Relaxed structures: Aea2 Si2CN4(100) on P42/mnm GeO2(100)

2 cells of Si2CN4(100) on 5 of GeO2(100), with [011] along [012]; the film is strained by −1.8% and −4.4% in the plane and +1.9% along its normal. The learned potential PET-MAD placed the film on the substrate, for up to three pairs of terminations. DFT then relaxed up to 6 Å on each side of the interface, with the rest of the substrate held and the rest of the film rigid, and the same atoms of each slab alone.

The interface (14 C, 40 Ge, 56 N, 80 O and 28 Si atoms), relaxed in r2SCAN+rVV10:
218
Lattice="-5.7505 4.3996 0 -2.8753 -8.7991 0 0 0 50.4" pbc="T T F"
O -2.876 -7.196 7.05
O -5.751 -2.797 7.05
O -2.876 -2.797 7.05
O -5.751 1.603 7.05
O -2.876 1.603 7.05
Ge -4.314 -6.675 8.022
Ge -7.189 -2.275 8.022
Ge -4.314 -2.275 8.022
Ge -1.438 -2.275 8.022
Ge -4.314 2.125 8.022
O -5.75 -5.596 8.793
O -2.875 -5.596 8.793
O -5.75 -1.196 8.793
O -2.875 -1.196 8.793
O -5.75 3.203 8.793
O -7.188 -3.476 9.407
O -4.313 -3.476 9.407
O -1.438 -3.476 9.407
O -4.313 0.923 9.407
O -1.438 0.923 9.407
Ge -2.875 -8.797 10.221
Ge -5.75 -4.397 10.221
Ge -2.875 -4.397 10.221
Ge -5.75 0.002 10.221
Ge -2.875 0.002 10.221
O -7.188 -5.254 11.065
O -4.312 -5.254 11.065
O -7.188 -0.855 11.065
O -4.312 -0.855 11.065
O -1.437 -0.855 11.065
O -2.875 -7.454 11.572
O -5.751 -3.055 11.572
O -2.875 -3.055 11.572
O -5.751 1.345 11.572
O -2.875 1.345 11.572
Ge -4.313 -6.599 12.423
Ge -7.188 -2.2 12.423
Ge -4.313 -2.2 12.423
Ge -1.438 -2.2 12.423
Ge -4.313 2.2 12.423
O -5.75 -5.744 13.279
O -2.875 -5.744 13.279
O -5.75 -1.344 13.279
O -2.875 -1.344 13.279
O -5.75 3.055 13.279
O -7.188 -3.544 13.768
O -4.313 -3.544 13.768
O -1.438 -3.544 13.768
O -4.313 0.856 13.768
O -1.438 0.856 13.768
Ge -5.75 -4.4 14.623
Ge -2.875 -4.4 14.623
Ge -5.75 0 14.623
Ge -2.875 0 14.623
Ge 0 0 14.623
O -7.188 -5.255 15.479
O -4.313 -5.255 15.479
O -7.188 -0.856 15.479
O -4.313 -0.856 15.479
O -1.438 -0.856 15.479
O -2.875 -7.455 15.967
O -5.75 -3.055 15.967
O -2.875 -3.055 15.967
O -5.75 1.344 15.967
O -2.875 1.344 15.967
Ge -4.313 -6.599 16.823
Ge -7.188 -2.2 16.823
Ge -4.313 -2.2 16.823
Ge -1.438 -2.2 16.823
Ge -4.313 2.2 16.823
O -5.75 -5.744 17.679
O -2.875 -5.744 17.679
O -5.75 -1.344 17.679
O -2.875 -1.344 17.679
O -5.75 3.055 17.679
O -7.188 -3.544 18.167
O -4.313 -3.544 18.167
O -1.438 -3.544 18.167
O -4.313 0.856 18.167
O -1.438 0.856 18.167
Ge -5.75 -4.4 19.023
Ge -2.875 -4.4 19.023
Ge -5.75 0 19.023
Ge -2.875 0 19.023
Ge 0 0 19.023
O -4.313 -5.278 19.837
O -7.186 -0.875 19.843
O -4.314 -0.876 19.847
O -7.187 -5.273 19.86
O -1.443 -0.874 19.86
O -2.872 -7.521 20.385
O -5.756 -3.112 20.423
O -2.869 -3.094 20.425
O -2.869 1.324 20.415
O -5.756 1.352 20.409
Ge -4.271 -6.604 21.224
Ge -7.241 -2.171 21.245
Ge -4.321 -2.23 21.181
Ge -4.333 2.262 21.239
Ge -1.407 -2.147 21.254
O -5.747 -1.283 21.938
O -5.699 -5.68 22.003
O -2.9 -5.719 22.023
O -2.912 -1.309 21.996
O -5.766 3.192 22.116
O -4.35 1.045 22.626
O -7.136 -3.388 22.69
O -1.411 -3.345 22.711
O -1.476 0.935 22.753
O -4.312 -3.411 22.851
Ge -5.721 -4.514 23.347
Ge -5.827 -0.138 23.326
Ge -3.001 -0.036 23.274
Ge -8.536 -4.231 23.641
Ge -2.783 -4.067 23.833
O -7.196 -0.831 24.224
O -4.408 -0.724 24.176
O -7.068 -5.193 24.267
O -4.165 -5.256 24.403
O -1.885 -0.784 24.455
N -3.041 -7.808 25.323
N -2.57 -3.155 25.441
Si -3.833 -6.324 25.684
Si -2.377 -1.508 25.869
N -5.411 -6.579 26.277
N -5.914 0.076 26.501
C -6.195 -5.713 26.633
C -4.818 -0.41 26.608
Si -1.867 -4.161 26.662
N -3.684 -0.834 26.736
N -2.811 -5.564 26.828
Si -8.575 -4.365 26.787
N -0.985 -1.321 26.877
N -6.955 -4.87 27.036
N -3.244 -7.861 28.207
N -2.054 -3.4 28.2
Si -2.513 -6.335 28.345
Si -1.036 -2.067 28.443
N -6.594 -1.995 28.558
C -5.598 -2.552 28.943
N -5.282 1.899 29.039
C -4.105 1.664 29.097
N -2.923 1.483 29.173
N -4.589 -3.058 29.338
Si -3.082 -3.776 29.515
Si -1.514 0.612 29.468
N -3.216 -5.46 29.626
N -1.754 -1.054 29.621
N -3.863 -7.684 31.024
N -2.426 -3.284 31.024
Si -3.67 -6.011 31.174
Si -2.232 -1.611 31.174
N -5.173 -5.388 31.586
N -3.736 -0.988 31.586
C -6.2 -4.799 31.747
C -4.763 -0.4 31.747
N -7.209 -4.162 31.904
N -5.771 0.237 31.904
Si -3.113 -8.589 32.258
Si -1.676 -4.189 32.258
N -2.52 -5.65 32.396
N -1.082 -1.25 32.396
N -3.238 -7.843 33.804
N -1.8 -3.444 33.804
Si -2.395 -6.383 33.949
Si -0.958 -1.983 33.949
N -6.493 -1.954 34.31
N -5.055 2.446 34.31
C -5.484 -2.6 34.466
C -4.046 1.8 34.466
N -4.454 -3.184 34.631
N -3.017 1.216 34.631
Si -2.948 -3.807 35.03
Si -1.51 0.593 35.03
N -3.147 -5.478 35.182
N -1.709 -1.078 35.182
N -3.863 -7.684 36.572
N -2.426 -3.284 36.572
Si -3.67 -6.011 36.722
Si -2.232 -1.611 36.722
N -5.173 -5.388 37.134
N -3.736 -0.988 37.134
C -6.2 -4.799 37.295
C -4.763 -0.4 37.295
N -7.209 -4.162 37.453
N -5.771 0.237 37.453
Si -3.113 -8.589 37.806
Si -1.676 -4.189 37.806
N -2.52 -5.65 37.944
N -1.082 -1.25 37.944
N -3.284 -7.829 39.336
N -1.846 -3.429 39.336
Si -2.389 -6.394 39.496
Si -0.952 -1.995 39.496
N -6.483 -2.181 39.825
N -5.045 2.219 39.825
C -5.422 -2.6 40.206
C -3.984 1.799 40.206
N -4.339 -2.941 40.606
N -2.902 1.458 40.606
Si -2.881 -3.792 40.66
Si -1.443 0.608 40.66
N -3.098 -5.474 40.758
N -1.661 -1.075 40.758
N -3.442 -7.769 42.097
N -2.005 -3.37 42.097
Si -3.168 -6.113 42.402
Si -1.73 -1.714 42.402
Si -8.273 -4.571 42.841
N -6.644 -4.271 42.809
Si -6.836 -0.171 42.841
N -5.206 0.129 42.809
C -5.618 -4.916 42.965
C -4.181 -0.517 42.965
N -4.573 -5.455 43.124
N -3.135 -1.055 43.124
N -7.568 -1.501 43.349
N -6.13 2.899 43.349

The strained slab of Aea2 Si2CN4(100) alone (14 C, 56 N and 28 Si atoms), relaxed in r2SCAN+rVV10:
98
Lattice="-5.7505 4.3996 0 -2.8753 -8.7991 0 0 0 32" pbc="T T F"
N -5.266 -5.219 6.96
N -3.99 -7.771 7.141
N -3.033 -3.011 7.336
Si -4.055 -6.215 7.504
C -6.337 -4.911 7.463
N -6.292 0.079 7.682
Si -2.766 -1.498 7.808
N -3.907 -0.289 7.83
C -5.124 -0.147 7.763
N -7.371 -4.596 7.958
Si -2.135 -4.032 8.294
Si -0.36 0.174 8.354
N -2.902 -5.552 8.549
N -1.313 -1.212 8.639
N -3.162 -7.912 9.956
Si -2.453 -6.372 10.027
N -1.92 -3.498 9.95
Si -1.029 -2.07 10.108
N -6.513 -2.017 10.129
N -5.136 2.086 10.329
C -5.52 -2.574 10.534
C -4.016 1.711 10.552
N -2.874 1.395 10.745
N -4.502 -3.075 10.927
Si -3.014 -3.824 11.219
Si -1.457 0.575 11.177
N -3.148 -5.509 11.345
N -1.685 -1.1 11.36
N -3.852 -7.712 12.74
N -2.414 -3.312 12.74
Si -3.658 -6.039 12.889
Si -2.221 -1.64 12.889
N -5.162 -5.416 13.301
N -3.724 -1.017 13.301
C -6.189 -4.828 13.462
C -4.751 -0.428 13.462
N -7.197 -4.191 13.62
N -5.759 0.209 13.62
Si -3.102 -8.617 13.973
Si -1.664 -4.218 13.973
N -2.508 -5.678 14.111
N -1.071 -1.279 14.111
N -3.226 -7.872 15.519
N -1.789 -3.472 15.519
Si -2.384 -6.411 15.664
Si -0.946 -2.012 15.664
N -6.481 -1.982 16.025
N -5.043 2.417 16.025
C -5.472 -2.628 16.181
C -4.035 1.772 16.181
N -4.443 -3.212 16.346
N -3.005 1.187 16.346
Si -2.936 -3.835 16.745
Si -1.499 0.565 16.745
N -3.136 -5.506 16.898
N -1.698 -1.107 16.898
N -3.852 -7.712 18.288
N -2.414 -3.312 18.288
Si -3.658 -6.039 18.437
Si -2.221 -1.64 18.437
N -5.162 -5.416 18.85
N -3.724 -1.017 18.85
C -6.189 -4.828 19.01
C -4.751 -0.428 19.01
N -7.197 -4.191 19.168
N -5.759 0.209 19.168
Si -3.102 -8.617 19.521
Si -1.664 -4.218 19.521
N -2.508 -5.678 19.66
N -1.071 -1.279 19.66
N -3.272 -7.857 21.051
N -1.834 -3.458 21.051
Si -2.378 -6.423 21.211
Si -0.94 -2.023 21.211
N -6.471 -2.209 21.54
N -5.034 2.19 21.54
C -5.41 -2.629 21.921
C -3.973 1.771 21.921
N -4.328 -2.97 22.321
N -2.89 1.43 22.321
Si -2.869 -3.821 22.376
Si -1.432 0.579 22.376
N -3.086 -5.503 22.473
N -1.649 -1.103 22.473
N -3.431 -7.798 23.812
N -1.993 -3.398 23.812
Si -3.156 -6.142 24.117
Si -1.719 -1.742 24.117
N -6.632 -4.299 24.525
N -5.194 0.101 24.525
Si -8.262 -4.599 24.557
Si -6.824 -0.2 24.557
C -5.607 -4.945 24.68
C -4.169 -0.545 24.68
N -4.562 -5.483 24.839
N -3.124 -1.084 24.839
N -7.556 -1.53 25.064
N -6.119 2.87 25.064
